Relaxed structures from a DFT study of the reaction O-SiCl3* + H2O + H2O → O-SiCl2(OH)* + HCl + H2O (co-reactant's ligand exchange; following O-H* + SiCl4 → O-SiCl3* + HCl; the grafted Si is bonded to one O of the surface) on α-cristobalite SiO2(101) with 4.9 single silanols per nm²

They can include metastable forms and reference structures, such as a clean host or a free molecule. Learned potentials proposed many of the starting structures, and made any amorphous part.

A slab (Cl3H19O66Si33), relaxed in r2SCAN+rVV10 with the first 40 atoms held:
121
Lattice="12.8567 0 0 -2.0524 12.6918 0 0 0 25" pbc="T T F"
H 7.08 2.814 6
H 3.353 5.987 6
H -0.375 9.16 6
H 8.755 12.333 6
H 1.73 0.184 6.474
H 10.859 3.357 6.474
H 7.132 6.53 6.474
H 3.405 9.703 6.474
O 5.86 1.102 7.332
O 2.133 4.275 7.332
O 11.262 7.448 7.332
O 7.535 10.621 7.332
Si 6.589 2.542 7.355
Si 2.862 5.715 7.355
Si -0.866 8.888 7.355
Si 8.264 12.061 7.355
Si 2.254 0.294 7.843
O 9.266 0.518 7.774
Si 11.383 3.467 7.843
O 5.539 3.691 7.774
Si 7.656 6.64 7.843
O 1.812 6.864 7.774
Si 3.929 9.813 7.843
O 10.942 10.037 7.774
O 0 2.816 7.898
O 9.129 5.989 7.898
O 5.402 9.162 7.898
O 1.675 12.335 7.898
Si 5.232 0.017 8.345
O 2.383 1.84 8.29
Si 1.505 3.19 8.345
O 11.512 5.013 8.29
Si 10.634 6.363 8.345
O 7.785 8.186 8.29
Si 6.907 9.536 8.345
O 4.058 11.358 8.29
O 7.806 2.577 8.414
O 4.078 5.75 8.414
O 0.351 8.923 8.414
O 9.48 12.096 8.414
Si 9.1 1.72 8.848
Si 5.376 4.892 8.845
Si 1.653 8.061 8.849
O 10.409 2.669 8.866
O 6.681 5.846 8.863
O 2.949 9.025 8.865
Si 10.777 11.241 8.852
O -0.772 12.189 8.867
O 5.248 0.633 9.839
O 1.565 3.811 9.835
O 10.659 6.977 9.838
O 6.951 10.193 9.817
O 8.858 1.147 10.335
O 5.158 4.312 10.327
O 1.489 7.451 10.336
O 10.568 10.693 10.36
O 5.551 8.498 11.227
Si 4.665 0.434 11.33
O 0.163 2.153 11.286
Si 0.972 3.561 11.311
Si 10.083 6.731 11.322
Si 6.326 9.915 11.271
O 9.342 5.301 11.388
O 1.814 11.714 11.373
O 3.668 1.635 11.703
O -0.052 4.759 11.665
O 9.05 7.924 11.675
O 5.295 11.088 11.66
Si 9.439 1.309 11.835
Si 5.755 4.498 11.819
Si 2.036 7.647 11.848
O 10.913 0.651 11.888
O 7.211 3.809 11.894
Si -1.744 10.859 11.875
O -0.273 10.209 11.997
O 3.516 7.043 12.054
O 5.935 6.065 12.186
O 2.136 9.225 12.191
Si 12.405 1.076 12.319
O 9.593 2.853 12.279
Si 5.066 7.409 12.328
Si 1.258 10.563 12.341
O -1.63 12.41 12.332
O 5.874 0.433 12.401
O 2.121 3.558 12.44
Si 8.696 4.202 12.395
O 11.293 6.798 12.394
O 7.509 9.925 12.372
O 8.463 0.51 12.844
O 4.733 3.799 12.838
Si -0.264 5.905 12.786
O 1.02 6.89 12.846
Si 8.829 9.09 12.771
Si 5.115 12.238 12.782
Si 3.486 2.772 12.86
O 10.115 10.056 12.863
O 12.451 1.689 13.838
O 5.388 7.988 13.821
O 8.585 4.726 13.909
O 1.386 11.072 13.885
H 12.275 2.63 13.962
H 4.968 8.814 14.09
O -0.53 5.16 14.2
O 4.893 11.453 14.189
O 3.447 2.182 14.342
O 8.597 8.437 14.258
H 9.254 5.247 14.383
H 7.682 8.153 14.4
H 2.753 1.579 14.685
H 11.694 5.623 14.777
H 4.518 11.935 14.931
H 0.752 0.934 14.973
H 9.725 7.252 15.015
O 1.567 0.599 15.392
O 10.171 6.461 15.384
Si 1.455 10.547 15.391
Cl 2.641 8.897 15.532
Cl -0.377 10.028 16.079
H 1.475 0.771 16.332
H 9.945 6.447 16.318
Cl 2.28 11.999 16.55

A slab (Cl3H19O66Si33), relaxed in r2SCAN+rVV10 with the first 40 atoms held:
121
Lattice="12.8567 0 0 -2.0524 12.6918 0 0 0 25" pbc="T T F"
H 7.08 2.814 6
H 3.353 5.987 6
H -0.375 9.16 6
H 8.755 12.333 6
H 1.73 0.184 6.474
H 10.859 3.357 6.474
H 7.132 6.53 6.474
H 3.405 9.703 6.474
O 5.86 1.102 7.332
O 2.133 4.275 7.332
O 11.262 7.448 7.332
O 7.535 10.621 7.332
Si 6.589 2.542 7.355
Si 2.862 5.715 7.355
Si -0.866 8.888 7.355
Si 8.264 12.061 7.355
Si 2.254 0.294 7.843
O 9.266 0.518 7.774
Si 11.383 3.467 7.843
O 5.539 3.691 7.774
Si 7.656 6.64 7.843
O 1.812 6.864 7.774
Si 3.929 9.813 7.843
O 10.942 10.037 7.774
O 0 2.816 7.898
O 9.129 5.989 7.898
O 5.402 9.162 7.898
O 1.675 12.335 7.898
Si 5.232 0.017 8.345
O 2.383 1.84 8.29
Si 1.505 3.19 8.345
O 11.512 5.013 8.29
Si 10.634 6.363 8.345
O 7.785 8.186 8.29
Si 6.907 9.536 8.345
O 4.058 11.358 8.29
O 7.806 2.577 8.414
O 4.078 5.75 8.414
O 0.351 8.923 8.414
O 9.48 12.096 8.414
Si 1.644 8.064 8.848
Si 10.777 11.239 8.846
Si 9.106 1.718 8.859
O 10.409 2.674 8.863
Si 5.378 4.896 8.859
O 6.683 5.847 8.863
O 2.952 9.015 8.867
O -0.773 12.19 8.866
O 5.244 0.632 9.841
O 1.532 3.83 9.822
O 10.671 7.01 9.819
O 6.972 10.143 9.833
O 1.386 7.486 10.332
O 10.553 10.662 10.336
O 8.927 1.161 10.367
O 5.194 4.377 10.381
O 0.119 2.121 11.23
O 9.248 5.302 11.211
O 5.454 8.522 11.25
Si 4.628 0.383 11.312
Si 0.875 3.553 11.263
Si 10.009 6.732 11.255
Si 6.289 9.912 11.271
O 1.764 11.666 11.287
O 5.299 11.153 11.541
O -0.166 4.737 11.613
O 8.97 7.917 11.6
O 3.625 1.594 11.685
Si 9.407 1.348 11.906
Si 5.666 4.58 11.921
Si 1.91 7.642 11.852
Si 11.059 10.841 11.859
O 3.384 7.011 11.971
O -0.33 10.185 12.023
O 10.89 0.751 12.133
O 7.144 3.978 12.144
O 9.497 2.91 12.313
O 2.047 9.203 12.269
Si 1.201 10.572 12.329
O -1.649 12.395 12.268
O 5.795 0.356 12.425
Si 12.444 1.095 12.374
O 2.039 3.582 12.381
Si 8.699 4.31 12.378
O 5.753 6.133 12.373
O 11.168 6.755 12.381
Si 4.877 7.49 12.363
O 7.431 9.876 12.42
Si 3.368 2.757 12.786
Si -0.388 5.87 12.751
O 0.896 6.852 12.833
Si 8.774 9.038 12.754
O 10.02 10.066 12.819
Si 5.082 12.194 12.77
O 8.379 0.542 12.86
O 4.633 3.759 12.856
O -0.18 1.78 13.835
O 8.928 5.051 13.816
O 4.945 8.193 13.828
O 1.358 11.228 13.809
H 4.769 9.148 13.883
O 4.871 11.301 14.087
H 0.721 1.734 14.185
O 2.98 2.132 14.234
H 9.829 5.01 14.169
O -0.754 5.161 14.17
H 8.659 7.329 14.185
O 8.622 8.295 14.196
H -0.379 4.291 14.342
H 3.607 1.58 14.715
H 5.306 11.443 14.981
Si 1.432 11.028 15.393
H 5.932 8.336 15.593
H 7.405 8.675 15.574
Cl 2.38 9.312 15.877
O 6.618 8.744 16.14
Cl -0.45 11.012 16.14
Cl 2.438 12.605 16.197
H 6.234 10.367 16.409
O 5.927 11.311 16.423
H 6.7 11.842 16.628

A slab (Cl3H19O66Si33), relaxed in r2SCAN+rVV10 with the first 40 atoms held:
121
Lattice="12.8567 0 0 -2.0524 12.6918 0 0 0 25" pbc="T T F"
H 7.08 2.814 6
H 3.353 5.987 6
H -0.375 9.16 6
H 8.755 12.333 6
H 1.73 0.184 6.474
H 10.859 3.357 6.474
H 7.132 6.53 6.474
H 3.405 9.703 6.474
O 5.86 1.102 7.332
O 2.133 4.275 7.332
O 11.262 7.448 7.332
O 7.535 10.621 7.332
Si 6.589 2.542 7.355
Si 2.862 5.715 7.355
Si -0.866 8.888 7.355
Si 8.264 12.061 7.355
Si 2.254 0.294 7.843
O 9.266 0.518 7.774
Si 11.383 3.467 7.843
O 5.539 3.691 7.774
Si 7.656 6.64 7.843
O 1.812 6.864 7.774
Si 3.929 9.813 7.843
O 10.942 10.037 7.774
O 0 2.816 7.898
O 9.129 5.989 7.898
O 5.402 9.162 7.898
O 1.675 12.335 7.898
Si 5.232 0.017 8.345
O 2.383 1.84 8.29
Si 1.505 3.19 8.345
O 11.512 5.013 8.29
Si 10.634 6.363 8.345
O 7.785 8.186 8.29
Si 6.907 9.536 8.345
O 4.058 11.358 8.29
O 7.806 2.577 8.414
O 4.078 5.75 8.414
O 0.351 8.923 8.414
O 9.48 12.096 8.414
Si 5.373 4.892 8.847
Si 1.652 8.062 8.845
Si 9.101 1.719 8.851
O 10.409 2.67 8.865
O 6.68 5.844 8.864
O 2.95 9.024 8.866
Si 10.778 11.242 8.852
O -0.769 12.187 8.866
O 5.255 0.637 9.838
O 1.574 3.822 9.827
O 10.651 6.961 9.847
O 6.954 10.187 9.819
O 8.879 1.138 10.338
O 5.132 4.317 10.33
O 1.474 7.456 10.333
O 10.575 10.705 10.365
O 0.18 2.109 11.216
O 5.583 8.462 11.225
Si 4.675 0.404 11.322
Si 0.96 3.527 11.284
Si 10.085 6.715 11.341
Si 6.34 9.89 11.274
O 1.837 11.675 11.334
O 9.327 5.299 11.413
O -0.079 4.714 11.642
O 3.651 1.58 11.713
O 9.078 7.924 11.709
O 5.285 11.047 11.663
Si 9.45 1.311 11.843
Si 5.744 4.472 11.82
Si 2.038 7.628 11.838
O 10.929 0.666 11.922
O 7.198 3.785 11.852
Si -1.741 10.871 11.88
O 3.519 7.026 12.013
O -0.269 10.212 12.006
O 5.913 6.031 12.225
O 2.13 9.199 12.219
Si 12.429 1.097 12.326
O 9.573 2.852 12.285
Si 5.064 7.39 12.327
Si 1.268 10.549 12.321
O 5.876 0.396 12.401
O 2.113 3.541 12.412
Si 8.665 4.195 12.413
O 11.314 6.764 12.401
O 7.519 9.914 12.376
O -1.61 12.416 12.355
O 8.469 0.488 12.834
Si 3.465 2.745 12.835
O 4.73 3.742 12.837
Si -0.245 5.866 12.76
O 1.035 6.851 12.834
Si 8.842 9.092 12.801
Si 5.128 12.211 12.772
O 10.12 10.076 12.872
O 12.485 1.877 13.749
O 5.334 7.989 13.82
O 8.498 4.696 13.914
O 1.418 11.102 13.858
H 4.989 8.864 14.034
H -0.481 4.216 14.236
O -0.463 5.182 14.225
O 4.917 11.421 14.183
O 3.368 2.155 14.331
O 8.64 8.482 14.299
H 0.089 1.452 14.495
H 9.119 5.239 14.466
H 7.756 8.134 14.474
H 2.64 1.578 14.596
H 4.787 11.941 14.98
H 10.932 6.011 15.129
H 9.816 7.1 15.084
O 10.026 6.212 15.413
Si 1.516 10.597 15.367
O 1.233 0.758 15.633
Cl 2.589 8.901 15.574
H -0.873 12.491 15.756
Cl -0.383 10.223 16.046
H 1.362 1.126 16.512
Cl 2.323 12.069 16.503

A slab (Cl3H19O66Si33), relaxed in r2SCAN+rVV10 with the first 40 atoms held:
121
Lattice="12.8567 0 0 -2.0524 12.6918 0 0 0 25" pbc="T T F"
H 7.08 2.814 6
H 3.353 5.987 6
H -0.375 9.16 6
H 8.755 12.333 6
H 1.73 0.184 6.474
H 10.859 3.357 6.474
H 7.132 6.53 6.474
H 3.405 9.703 6.474
O 5.86 1.102 7.332
O 2.133 4.275 7.332
O 11.262 7.448 7.332
O 7.535 10.621 7.332
Si 6.589 2.542 7.355
Si 2.862 5.715 7.355
Si -0.866 8.888 7.355
Si 8.264 12.061 7.355
Si 2.254 0.294 7.843
O 9.266 0.518 7.774
Si 11.383 3.467 7.843
O 5.539 3.691 7.774
Si 7.656 6.64 7.843
O 1.812 6.864 7.774
Si 3.929 9.813 7.843
O 10.942 10.037 7.774
O 0 2.816 7.898
O 9.129 5.989 7.898
O 5.402 9.162 7.898
O 1.675 12.335 7.898
Si 5.232 0.017 8.345
O 2.383 1.84 8.29
Si 1.505 3.19 8.345
O 11.512 5.013 8.29
Si 10.634 6.363 8.345
O 7.785 8.186 8.29
Si 6.907 9.536 8.345
O 4.058 11.358 8.29
O 7.806 2.577 8.414
O 4.078 5.75 8.414
O 0.351 8.923 8.414
O 9.48 12.096 8.414
Si 5.372 4.892 8.848
Si 1.648 8.064 8.844
Si 10.778 11.241 8.845
Si 9.107 1.719 8.859
O 10.408 2.676 8.863
O 6.682 5.839 8.867
O 2.952 9.019 8.867
O -0.771 12.19 8.865
O 5.271 0.644 9.835
O 1.557 3.841 9.815
O 6.964 10.154 9.834
O 10.649 6.957 9.852
O 5.114 4.324 10.337
O 1.423 7.474 10.328
O 10.565 10.67 10.337
O 8.94 1.159 10.365
O 0.173 2.101 11.198
O 5.577 8.431 11.23
Si 4.68 0.365 11.308
Si 0.926 3.532 11.258
Si 10.067 6.707 11.337
Si 6.344 9.856 11.292
O 1.851 11.633 11.262
O 9.3 5.286 11.381
O -0.119 4.703 11.634
O 3.641 1.535 11.703
O 9.057 7.903 11.723
O 5.301 11.033 11.655
Si 5.69 4.462 11.84
Si 2.003 7.628 11.828
Si -1.732 10.847 11.842
Si 9.446 1.32 11.9
O 7.154 3.797 11.894
O 3.476 6.992 11.925
O -0.264 10.178 11.955
O 10.94 0.73 12.082
O 2.121 9.187 12.247
Si 12.487 1.085 12.346
O 5.843 6.009 12.296
Si 4.991 7.387 12.323
Si 1.264 10.546 12.292
O -1.577 12.401 12.261
O 5.857 0.355 12.411
O 9.525 2.869 12.358
O 2.096 3.557 12.369
Si 8.63 4.215 12.401
O 11.276 6.728 12.421
O 7.505 9.862 12.418
O 8.438 0.481 12.838
Si 3.404 2.71 12.791
O 4.695 3.68 12.849
Si -0.265 5.851 12.761
O 1.009 6.837 12.823
Si 8.859 9.076 12.829
O 10.118 10.084 12.836
Si 5.117 12.171 12.797
O -0.164 1.803 13.798
O 5.089 8.089 13.782
O 1.391 11.197 13.782
O 8.475 4.819 13.891
H 0.727 1.754 14.17
O 3.001 2.107 14.245
O -0.457 5.158 14.227
O 4.884 11.486 14.244
H -0.413 4.194 14.262
O 8.785 8.484 14.333
H 4.969 10.527 14.297
H 9.204 5.274 14.413
H 5.588 7.58 14.449
H 8.025 7.93 14.607
H 3.588 1.496 14.702
H 7.289 5.897 14.665
H 9.962 7.089 15.059
H 10.995 5.928 15.179
O 6.926 6.653 15.178
Si 1.289 10.851 15.342
O 10.079 6.181 15.384
Cl 2.382 9.215 15.8
Cl -0.65 10.534 15.832
H 7.104 6.447 16.1
Cl 1.996 12.449 16.383

A slab (Cl3H15O64Si33), relaxed in r2SCAN+rVV10 with the first 40 atoms held:
115
Lattice="12.8567 0 0 -2.0524 12.6918 0 0 0 25" pbc="T T F"
H 7.08 2.814 6
H 3.353 5.987 6
H -0.375 9.16 6
H 8.755 12.333 6
H 1.73 0.184 6.474
H 10.859 3.357 6.474
H 7.132 6.53 6.474
H 3.405 9.703 6.474
O 5.86 1.102 7.332
O 2.133 4.275 7.332
O 11.262 7.448 7.332
O 7.535 10.621 7.332
Si 6.589 2.542 7.355
Si 2.862 5.715 7.355
Si -0.866 8.888 7.355
Si 8.264 12.061 7.355
Si 2.254 0.294 7.843
O 9.266 0.518 7.774
Si 11.383 3.467 7.843
O 5.539 3.691 7.774
Si 7.656 6.64 7.843
O 1.812 6.864 7.774
Si 3.929 9.813 7.843
O 10.942 10.037 7.774
O 0 2.816 7.898
O 9.129 5.989 7.898
O 5.402 9.162 7.898
O 1.675 12.335 7.898
Si 5.232 0.017 8.345
O 2.383 1.84 8.29
Si 1.505 3.19 8.345
O 11.512 5.013 8.29
Si 10.634 6.363 8.345
O 7.785 8.186 8.29
Si 6.907 9.536 8.345
O 4.058 11.358 8.29
O 7.806 2.577 8.414
O 4.078 5.75 8.414
O 0.351 8.923 8.414
O 9.48 12.096 8.414
Si 1.646 8.063 8.848
Si 10.777 11.239 8.847
Si 9.107 1.719 8.854
O 10.409 2.675 8.863
Si 5.378 4.894 8.855
O 6.68 5.848 8.864
O 2.952 9.016 8.867
O -0.772 12.189 8.865
O 5.252 0.635 9.84
O 1.54 3.834 9.82
O 10.666 7.011 9.819
O 6.942 10.148 9.837
O 1.408 7.475 10.334
O 10.549 10.669 10.337
O 8.932 1.152 10.355
O 5.191 4.341 10.364
O 0.141 2.112 11.217
O 9.238 5.316 11.214
Si 4.642 0.381 11.311
Si 0.887 3.547 11.261
Si 10.01 6.74 11.262
O 5.486 8.505 11.278
Si 6.308 9.904 11.298
O 1.808 11.648 11.289
O -0.16 4.723 11.614
O 8.983 7.928 11.623
O 5.305 11.122 11.634
O 3.613 1.571 11.68
Si 9.431 1.354 11.886
Si 5.684 4.527 11.897
Si 1.923 7.629 11.857
Si 11.071 10.841 11.857
O 3.399 6.997 12.003
O -0.314 10.184 11.989
O 10.909 0.741 12.105
O 7.161 3.925 12.112
O 9.545 2.919 12.273
O 5.773 6.084 12.334
O 2.051 9.188 12.273
Si 1.213 10.561 12.318
O -1.625 12.396 12.271
O 5.811 0.393 12.423
Si 12.458 1.09 12.362
O 2.055 3.58 12.377
Si 8.709 4.295 12.362
O 11.18 6.745 12.378
Si 4.91 7.448 12.354
O 7.465 9.89 12.424
O 8.392 0.577 12.841
Si 3.373 2.738 12.78
O 4.654 3.72 12.849
Si -0.382 5.857 12.752
O 0.908 6.833 12.834
Si 8.798 9.042 12.792
O 10.048 10.071 12.829
Si 5.094 12.237 12.794
O -0.181 1.792 13.818
O 8.901 5.008 13.817
O 5.028 8.213 13.789
O 1.351 11.218 13.801
H 0.709 1.724 14.191
O 2.985 2.121 14.233
H 9.803 4.999 14.168
O -0.74 5.145 14.171
O 8.656 8.339 14.238
O 4.869 11.534 14.231
H -0.408 4.252 14.313
H 8.602 7.378 14.26
H 5.101 10.602 14.308
H 4.863 7.718 14.594
H 3.601 1.549 14.705
Si 1.174 10.985 15.372
Cl -0.794 10.992 15.838
Cl 2.003 9.227 15.942
Cl 2.103 12.509 16.347

A slab (Cl2H16O65Si33), relaxed in r2SCAN+rVV10 with the first 40 atoms held:
116
Lattice="12.8567 0 0 -2.0524 12.6918 0 0 0 25" pbc="T T F"
H 7.08 2.814 6
H 3.353 5.987 6
H -0.375 9.16 6
H 8.755 12.333 6
H 1.73 0.184 6.474
H 10.859 3.357 6.474
H 7.132 6.53 6.474
H 3.405 9.703 6.474
O 5.86 1.102 7.332
O 2.133 4.275 7.332
O 11.262 7.448 7.332
O 7.535 10.621 7.332
Si 6.589 2.542 7.355
Si 2.862 5.715 7.355
Si -0.866 8.888 7.355
Si 8.264 12.061 7.355
Si 2.254 0.294 7.843
O 9.266 0.518 7.774
Si 11.383 3.467 7.843
O 5.539 3.691 7.774
Si 7.656 6.64 7.843
O 1.812 6.864 7.774
Si 3.929 9.813 7.843
O 10.942 10.037 7.774
O 0 2.816 7.898
O 9.129 5.989 7.898
O 5.402 9.162 7.898
O 1.675 12.335 7.898
Si 5.232 0.017 8.345
O 2.383 1.84 8.29
Si 1.505 3.19 8.345
O 11.512 5.013 8.29
Si 10.634 6.363 8.345
O 7.785 8.186 8.29
Si 6.907 9.536 8.345
O 4.058 11.358 8.29
O 7.806 2.577 8.414
O 4.078 5.75 8.414
O 0.351 8.923 8.414
O 9.48 12.096 8.414
Si 1.645 8.063 8.85
Si 10.775 11.238 8.845
Si 9.109 1.721 8.851
O 10.409 2.676 8.864
Si 5.378 4.893 8.855
O 6.68 5.848 8.864
O 2.952 9.016 8.867
O -0.772 12.186 8.866
O 5.25 0.632 9.84
O 1.555 3.825 9.825
O 10.673 7.013 9.818
O 6.933 10.151 9.84
O 1.414 7.477 10.337
O 10.52 10.665 10.329
O 8.941 1.15 10.354
O 5.196 4.336 10.361
O 0.191 2.083 11.225
O 9.274 5.295 11.206
Si 4.651 0.37 11.313
Si 0.924 3.525 11.275
Si 10.036 6.723 11.266
O 5.533 8.479 11.297
Si 6.34 9.883 11.315
O 1.858 11.62 11.317
O -0.136 4.689 11.633
O 8.999 7.898 11.641
O 3.618 1.546 11.699
O 5.323 11.081 11.699
Si 11.094 10.81 11.83
Si 9.477 1.349 11.871
Si 5.707 4.508 11.89
Si 1.942 7.614 11.858
O -0.291 10.145 11.878
O 3.422 6.985 11.981
O 10.948 0.725 12.073
O 7.19 3.905 12.077
O 9.58 2.908 12.273
O 5.794 6.061 12.339
O 2.067 9.167 12.299
Si 1.207 10.528 12.316
O -1.592 12.358 12.265
O 5.852 0.413 12.398
Si 12.5 1.055 12.36
O 2.088 3.559 12.396
Si 8.732 4.279 12.351
O 11.213 6.725 12.372
Si 4.929 7.425 12.36
O 7.515 9.887 12.42
O 8.446 0.564 12.837
Si 3.404 2.714 12.809
O 4.692 3.692 12.845
Si -0.355 5.833 12.758
O 0.941 6.803 12.834
Si 8.837 9.024 12.8
O 10.102 10.032 12.83
Si 5.126 12.265 12.777
O -0.161 1.74 13.825
O 8.9 4.99 13.808
O 5.022 8.186 13.799
O 1.2 11.157 13.8
H 0.705 1.627 14.24
H 9.794 4.997 14.176
O -0.721 5.14 14.184
O 3.068 2.102 14.267
H 8.525 7.394 14.284
O 8.69 8.341 14.255
O 4.842 11.658 14.269
H -0.368 4.26 14.35
H 5.1 10.747 14.445
H 4.723 7.723 14.584
H 3.717 1.539 14.721
H 3.467 12.486 15.171
Si 1.545 11.448 15.334
O 4.615 0.01 15.477
Cl 2.359 9.77 16.153
Cl -0.158 11.953 16.297

A slab (Cl2H16O65Si33), relaxed in r2SCAN+rVV10 with the first 40 atoms held:
116
Lattice="12.8567 0 0 -2.0524 12.6918 0 0 0 25" pbc="T T F"
H 7.08 2.814 6
H 3.353 5.987 6
H -0.375 9.16 6
H 8.755 12.333 6
H 1.73 0.184 6.474
H 10.859 3.357 6.474
H 7.132 6.53 6.474
H 3.405 9.703 6.474
O 5.86 1.102 7.332
O 2.133 4.275 7.332
O 11.262 7.448 7.332
O 7.535 10.621 7.332
Si 6.589 2.542 7.355
Si 2.862 5.715 7.355
Si -0.866 8.888 7.355
Si 8.264 12.061 7.355
Si 2.254 0.294 7.843
O 9.266 0.518 7.774
Si 11.383 3.467 7.843
O 5.539 3.691 7.774
Si 7.656 6.64 7.843
O 1.812 6.864 7.774
Si 3.929 9.813 7.843
O 10.942 10.037 7.774
O 0 2.816 7.898
O 9.129 5.989 7.898
O 5.402 9.162 7.898
O 1.675 12.335 7.898
Si 5.232 0.017 8.345
O 2.383 1.84 8.29
Si 1.505 3.19 8.345
O 11.512 5.013 8.29
Si 10.634 6.363 8.345
O 7.785 8.186 8.29
Si 6.907 9.536 8.345
O 4.058 11.358 8.29
O 7.806 2.577 8.414
O 4.078 5.75 8.414
O 0.351 8.923 8.414
O 9.48 12.096 8.414
Si 9.11 1.722 8.847
Si 1.646 8.063 8.845
O 10.409 2.68 8.861
Si 5.378 4.893 8.854
O 6.679 5.85 8.864
O 2.952 9.017 8.869
Si 10.775 11.237 8.851
O -0.772 12.186 8.866
O 5.257 0.613 9.85
O 1.545 3.834 9.821
O 10.685 7.019 9.814
O 6.898 10.158 9.838
O 8.952 1.15 10.344
O 1.416 7.463 10.327
O 10.533 10.668 10.341
O 5.198 4.327 10.358
O 0.19 2.083 11.219
O 9.219 5.34 11.182
Si 10.016 6.747 11.249
Si 4.647 0.371 11.324
Si 0.906 3.533 11.266
O 5.486 8.526 11.334
Si 6.288 9.94 11.316
O 1.794 11.648 11.321
O -0.161 4.691 11.623
O 8.999 7.943 11.599
O 3.627 1.576 11.672
O 5.3 11.152 11.704
Si 1.924 7.608 11.85
Si 9.466 1.387 11.862
Si 5.705 4.519 11.886
Si 11.069 10.816 11.86
O 3.404 6.994 12.014
O -0.316 10.156 11.958
O 10.931 0.752 12.095
O 7.183 3.913 12.099
O 9.601 2.957 12.22
Si 8.727 4.307 12.335
O 5.808 6.086 12.286
O 2.055 9.167 12.272
Si 1.2 10.538 12.325
O -1.625 12.364 12.29
Si 12.484 1.075 12.367
O 2.076 3.584 12.38
O 11.177 6.725 12.375
Si 4.914 7.424 12.37
O 7.483 9.932 12.401
O 5.797 0.38 12.456
Si -0.384 5.835 12.75
O 8.406 0.663 12.819
Si 3.395 2.738 12.779
O 4.674 3.723 12.845
O 0.909 6.809 12.818
Si 8.78 9.045 12.769
O 10.066 10.027 12.848
Si 5.13 12.306 12.846
O -0.154 1.783 13.819
O 8.936 5.016 13.789
O 1.324 11.114 13.843
O 4.907 8.041 13.889
H 0.738 1.725 14.187
O 3.015 2.103 14.228
H 9.826 4.951 14.162
O -0.743 5.14 14.176
O 8.455 8.305 14.176
H -0.397 4.254 14.334
H 8.714 7.38 14.26
H 5.765 8.237 14.285
O 5.116 11.743 14.343
H 3.609 1.475 14.649
H 3.6 9.107 14.734
H 4.468 11.092 14.661
O 3.3 9.903 15.211
Si 1.777 10.449 15.246
Cl 0.483 8.974 15.745
Cl 1.752 11.948 16.609

A slab (Cl2H16O65Si33), relaxed in r2SCAN+rVV10 with the first 40 atoms held:
116
Lattice="12.8567 0 0 -2.0524 12.6918 0 0 0 25" pbc="T T F"
H 7.08 2.814 6
H 3.353 5.987 6
H -0.375 9.16 6
H 8.755 12.333 6
H 1.73 0.184 6.474
H 10.859 3.357 6.474
H 7.132 6.53 6.474
H 3.405 9.703 6.474
O 5.86 1.102 7.332
O 2.133 4.275 7.332
O 11.262 7.448 7.332
O 7.535 10.621 7.332
Si 6.589 2.542 7.355
Si 2.862 5.715 7.355
Si -0.866 8.888 7.355
Si 8.264 12.061 7.355
Si 2.254 0.294 7.843
O 9.266 0.518 7.774
Si 11.383 3.467 7.843
O 5.539 3.691 7.774
Si 7.656 6.64 7.843
O 1.812 6.864 7.774
Si 3.929 9.813 7.843
O 10.942 10.037 7.774
O 0 2.816 7.898
O 9.129 5.989 7.898
O 5.402 9.162 7.898
O 1.675 12.335 7.898
Si 5.232 0.017 8.345
O 2.383 1.84 8.29
Si 1.505 3.19 8.345
O 11.512 5.013 8.29
Si 10.634 6.363 8.345
O 7.785 8.186 8.29
Si 6.907 9.536 8.345
O 4.058 11.358 8.29
O 7.806 2.577 8.414
O 4.078 5.75 8.414
O 0.351 8.923 8.414
O 9.48 12.096 8.414
Si 10.773 11.237 8.847
Si 9.108 1.719 8.851
O 10.408 2.676 8.864
Si 5.379 4.893 8.853
O 6.68 5.85 8.863
Si 1.651 8.065 8.854
O 2.952 9.023 8.865
O -0.773 12.184 8.868
O 5.243 0.638 9.837
O 1.536 3.816 9.832
O 10.673 7.011 9.819
O 6.923 10.186 9.823
O 8.934 1.14 10.348
O 10.503 10.658 10.327
O 5.205 4.322 10.354
O 1.472 7.489 10.354
O 9.256 5.305 11.212
O 5.51 8.493 11.233
Si 4.617 0.404 11.304
O 0.155 2.109 11.269
Si 0.902 3.546 11.288
Si 10.019 6.732 11.261
Si 6.29 9.91 11.276
O 1.785 11.674 11.306
O -0.138 4.734 11.634
O 8.981 7.914 11.616
O 3.611 1.606 11.674
O 5.265 11.096 11.669
Si 11.059 10.805 11.836
Si 9.453 1.342 11.87
Si 5.711 4.525 11.881
Si 1.958 7.671 11.89
O -0.327 10.144 11.899
O 10.92 0.714 12.092
O 7.185 3.909 12.104
O 3.44 7.08 12.117
O 9.569 2.903 12.257
O 5.827 6.089 12.268
O 2.054 9.235 12.296
Si 1.165 10.577 12.317
O -1.627 12.354 12.261
O 5.809 0.425 12.4
Si 12.47 1.055 12.383
O 2.068 3.592 12.407
Si 8.731 4.278 12.358
O 11.185 6.75 12.382
Si 4.983 7.46 12.373
O 7.467 9.929 12.383
O 8.406 0.565 12.826
Si 3.396 2.757 12.805
O 4.676 3.745 12.842
Si -0.361 5.881 12.757
O 0.922 6.863 12.832
Si 8.767 9.044 12.757
O 10.059 10.015 12.833
Si 5.083 12.269 12.765
O 8.947 4.972 13.817
O 5.186 8.161 13.831
O 1.157 11.22 13.794
O -0.189 1.701 13.861
H 9.845 4.916 14.174
O -0.732 5.205 14.19
H 6.082 8.121 14.192
O 8.4 8.342 14.178
H 0.674 1.578 14.276
O 3.077 2.123 14.256
O 4.818 11.645 14.253
H -0.262 4.405 14.448
H 8.774 7.473 14.357
H 4.936 10.696 14.381
H 3.736 1.571 14.708
H 3.446 12.498 15.168
Si 1.496 11.507 15.331
O 4.599 0.043 15.474
Cl 2.253 9.813 16.159
Cl -0.204 12.074 16.269
